Relaxed structures from a DFT study of an adlayer of atomic O on Si-terminated ZrSi2(021) (axes c < a < b)

They can include metastable forms and reference structures, such as a clean host or a free molecule. Learned potentials proposed many of the starting structures, and made any amorphous part.

A slab (O20Si36Zr18), relaxed in rev-vdW-DF2 with the first 30 atoms held:
74
Lattice="9.9472 0 0 -3.7619 9.2084 0 0 0 25" pbc="T T F"
Si 2.498 0.55 6
Si 4.559 3.619 6
Si 6.621 6.689 6
Si 7.399 1.712 6.352
Si -0.487 4.781 6.352
Si 1.575 7.851 6.352
Zr 9.669 0.187 7.045
Zr 1.783 3.256 7.045
Zr 3.845 6.326 7.045
Zr 4.782 1.242 7.301
Zr 6.844 4.311 7.301
Zr -1.041 7.381 7.301
Si -0.833 2.787 7.994
Si 1.229 5.856 7.994
Si 3.291 8.926 7.994
Si 2.007 0.879 8.345
Si 4.068 3.949 8.345
Si 6.13 7.018 8.345
Si 5.917 2.707 9.291
Si -1.969 5.777 9.291
Si 0.093 8.846 9.291
Si 8.756 0.8 9.642
Si 0.871 3.869 9.642
Si 2.932 6.939 9.642
Zr 3.141 2.345 10.335
Zr 5.202 5.414 10.335
Zr -2.683 8.484 10.335
Zr 6.14 0.33 10.591
Zr 8.202 3.4 10.591
Zr 0.316 6.469 10.591
Si 0.552 1.908 11.157
Si 4.652 7.945 11.244
Si 2.617 4.969 11.304
Si -0.353 9.144 11.634
Si 5.444 2.942 11.662
Si -2.442 6.12 11.726
Si 1.515 7.991 12.597
Si 9.531 0.357 12.689
Si 7.367 1.698 12.784
Si 1.714 3.189 12.779
Si -0.647 4.78 12.811
Si 4.024 6.748 13.234
Zr 6.785 4.241 13.513
Zr 4.64 1.141 13.816
Zr -1.101 7.604 13.757
O 2.584 2.14 13.861
Zr 1.672 5.636 13.928
O -2.95 9.16 13.883
O 5.054 5.486 14.006
O 4.262 7.928 14.433
Si 1.698 1.054 14.794
O 2.974 0.099 15.123
O 0.54 6.963 15.111
O 5.136 3.155 15.232
Zr -0.648 3.373 15.449
Si 4.493 4.732 15.422
O 2.902 4.814 15.385
O 5.475 0.178 15.573
O 7.364 4.038 15.585
O 0.723 1.883 15.749
O -2.176 6.824 15.661
O 7.806 1.718 16.018
Zr 3.952 8.82 16.138
Si 1.152 7.981 16.303
Si 6.501 2.795 16.382
O -0.311 4.938 16.632
O 5.311 5.552 16.572
Si 6.445 6.714 16.811
Si -1.054 6.376 16.938
O 2.606 7.566 16.924
O 5.667 8.12 16.941
O -0.062 7.62 17.379
O 5.977 2.692 17.815
O -2.374 6.288 17.946
